Relaxed surfaces of Ag2Nb3O7F3 (P21)

Miller indices refer to the conventional cell with roughly a = 12.5 Å, b = 5.6 Å, c = 5.6 Å, beta = 102.8°. A slab's termination, or an adsorbate's site, needn't be the most stable one. Unless it was free, the lattice is the bulk crystal's, which may come from another functional.

A (100) slab (4 Ag, 6 F, 6 Nb and 14 O atoms), relaxed in r2SCAN:
30
Lattice="5.595 0 0 0 5.6543 0 0 0 26.1782" pbc="T T F"
F 2.573 1.075 7.43
F 0.72 4.295 7.455
O 4.219 2.946 8.89
O 4.497 0.096 9.089
Nb 2.922 1.593 9.179
Nb 5.553 4.284 9.152
O 1.469 2.669 9.484
F 1.684 5.51 9.595
Ag 0.071 1.432 11.129
O 3.285 1.394 11.138
O 5.493 4.183 11.139
Ag 2.92 4.076 11.212
O 1.372 2.532 12.881
O 1.765 5.368 12.879
Nb 2.773 1.291 13.058
Nb 5.571 4.198 13.12
O 4.562 0.12 13.299
O 4.169 2.956 13.297
O 2.696 1.306 15.039
Ag 0.122 1.413 14.966
O 0.488 4.094 15.04
Ag 2.868 4.056 15.049
F 4.482 5.633 16.583
O 4.266 2.819 16.694
Nb 2.756 1.204 17.026
Nb 0.124 3.896 17
O 1.699 5.392 17.089
O 1.422 2.543 17.288
F 3.517 1.194 18.723
F 5.37 4.413 18.748

A (100) slab (8 Ag, 12 F, 12 Nb and 28 O atoms), relaxed in r2SCAN with the first 36 atoms held:
60
Lattice="5.595 0 0 0 5.6543 0 0 0 38.4521" pbc="T T F"
O 1.353 2.51 12.911
O 1.782 5.352 12.906
Nb 2.775 1.286 13.063
Nb 5.573 4.203 13.115
O 4.58 0.136 13.272
O 4.15 2.979 13.267
O 2.748 1.296 15.043
Ag 0.106 1.418 14.969
O 0.455 4.109 15.039
Ag 2.861 4.056 15.048
F 4.484 5.636 16.628
O 4.263 2.828 16.721
Nb 2.752 1.212 17.027
Nb 0.119 3.909 17.003
O 1.681 5.413 17.071
O 1.432 2.563 17.208
F 3.496 1.181 18.744
F 5.414 4.371 18.788
F 0.698 1.398 19.708
F 2.617 3.862 19.664
O 4.23 0.015 21.244
Nb 5.549 1.366 21.425
O 4.478 2.82 21.381
Nb 2.916 4.324 21.449
O 1.466 5.405 21.731
F 1.687 2.597 21.824
O 5.546 1.283 23.409
O 3.253 4.124 23.413
Ag 0.063 4.177 23.404
Ag 2.904 1.16 23.483
O 1.782 2.442 25.18
O 1.353 5.254 25.185
Nb 2.775 4.03 25.337
Nb 5.573 1.293 25.389
O 4.15 0.069 25.541
O 4.58 2.881 25.546
F 2.583 1.074 7.426
F 0.716 4.298 7.449
O 4.225 2.94 8.898
O 4.497 0.091 9.098
Nb 5.557 4.282 9.149
Nb 2.923 1.589 9.177
O 1.469 2.667 9.472
F 1.688 5.507 9.584
Ag 0.066 1.435 11.128
O 3.265 1.389 11.138
O 5.524 4.18 11.134
Ag 2.913 4.071 11.209
Ag 0.116 4.162 27.243
Ag 2.863 1.143 27.324
O 0.468 1.189 27.314
O 2.726 4.053 27.318
F 4.485 2.726 28.868
O 4.267 5.566 28.98
Nb 0.125 0.99 29.275
Nb 2.76 3.951 29.303
O 1.699 2.487 29.354
O 1.427 5.293 29.554
F 5.381 1.505 31.026
F 3.513 3.935 31.003
